Relaxed surfaces of ScBiTe3 (C2/c)

Miller indices refer to the conventional cell with roughly a = 8.7 Å, b = 12.3 Å, c = 13.6 Å, beta = 108.6°. A slab's termination, or an adsorbate's site, needn't be the most stable one. Unless it was free, the lattice is the bulk crystal's, which may come from another functional.

A (010) slab (8 Bi, 8 Sc and 24 Te atoms), relaxed in r2SCAN+D4:
40
Lattice="8.678 0 0 -4.3239 12.7827 0 0 0 24.38" pbc="T T F"
Te 5.524 7.234 7.327
Te -3.332 11.94 7.327
Te 5.601 3.147 7.552
Te 0.915 3.244 7.552
Te 1.049 7.213 7.634
Bi -1.134 9.245 7.639
Bi 3.326 9.929 7.639
Te 1.143 11.961 7.634
Sc 7.642 1.07 7.995
Sc -1.126 5.322 7.995
Bi 5.407 2.971 10.464
Bi 1.109 3.421 10.464
Te -0.988 9.577 10.538
Te 3.18 9.597 10.538
Sc 1.12 7.519 10.557
Sc 1.072 11.655 10.557
Te 3.264 0.946 10.824
Te 7.575 0.905 10.798
Te 3.252 5.445 10.824
Te -1.059 5.486 10.798
Te 1.102 7.338 13.556
Te 5.413 7.297 13.582
Te 1.09 11.837 13.556
Te -3.221 11.877 13.582
Sc 3.282 1.128 13.823
Te 1.174 3.186 13.842
Te 5.342 3.206 13.842
Sc 3.234 5.263 13.823
Bi 3.245 9.362 13.916
Bi -1.053 9.812 13.916
Sc 5.48 7.461 16.385
Sc -3.288 11.713 16.385
Te 3.211 0.821 16.746
Bi 1.028 2.854 16.741
Bi 5.488 3.537 16.741
Te 3.305 5.57 16.746
Te 3.439 9.539 16.828
Te -1.247 9.635 16.828
Te 7.686 0.842 17.053
Te -1.17 5.549 17.053

A (22-1) slab (12 Bi, 12 Sc and 36 Te atoms), relaxed in r2SCAN+D4:
60
Lattice="7.5303 0 0 0.0174 25.5654 0 0 0 25.6838" pbc="T T F"
Te 6.039 5.706 7.403
Te 2.284 19.86 7.402
Te 5.709 9.572 7.505
Te 1.784 11.894 7.471
Te 5.549 13.673 7.473
Te 1.946 15.995 7.505
Bi 3.235 9.984 9.116
Sc 6.857 11.657 9.147
Sc 3.091 13.909 9.147
Bi 7.004 15.582 9.117
Bi 6.76 3.731 9.229
Bi 3.01 21.833 9.228
Sc 6.519 7.601 9.474
Sc 2.759 17.967 9.475
Te 0.515 9.573 10.876
Te 4.282 15.991 10.877
Te 4.456 11.881 10.951
Te 0.691 13.683 10.952
Te 0.561 0.937 11.137
Te 4.476 3.2 11.148
Te 0.51 5.544 11.07
Te 4.286 20.019 11.069
Te 0.727 22.368 11.147
Te 4.342 24.63 11.135
Te 4.279 7.334 11.181
Te 0.52 18.233 11.181
Sc 5.647 1.045 12.841
Bi 1.884 2.938 12.843
Sc 5.651 5.332 12.842
Bi 5.654 9.452 12.841
Bi 1.894 16.114 12.842
Sc 1.897 20.233 12.842
Bi 5.664 22.628 12.84
Sc 1.9 24.521 12.843
Te 3.206 0.936 14.549
Te 6.821 3.197 14.536
Te 7.028 7.332 14.503
Te 3.268 18.231 14.503
Te 3.072 22.366 14.536
Te 6.986 24.629 14.546
Te 3.261 5.547 14.615
Te 7.038 20.022 14.614
Te 6.857 11.882 14.732
Te 3.092 13.685 14.733
Te 3.265 9.575 14.807
Te 7.032 15.992 14.808
Sc 4.789 7.599 16.209
Sc 1.029 17.965 16.209
Bi 4.538 3.733 16.455
Sc 4.456 11.656 16.536
Sc 0.691 13.909 16.537
Bi 0.788 21.834 16.455
Bi 0.544 9.983 16.567
Bi 4.313 15.581 16.567
Te 5.602 9.571 18.178
Te 1.998 11.892 18.211
Te 5.764 13.671 18.213
Te 1.839 15.993 18.179
Te 5.264 5.706 18.282
Te 1.509 19.859 18.281
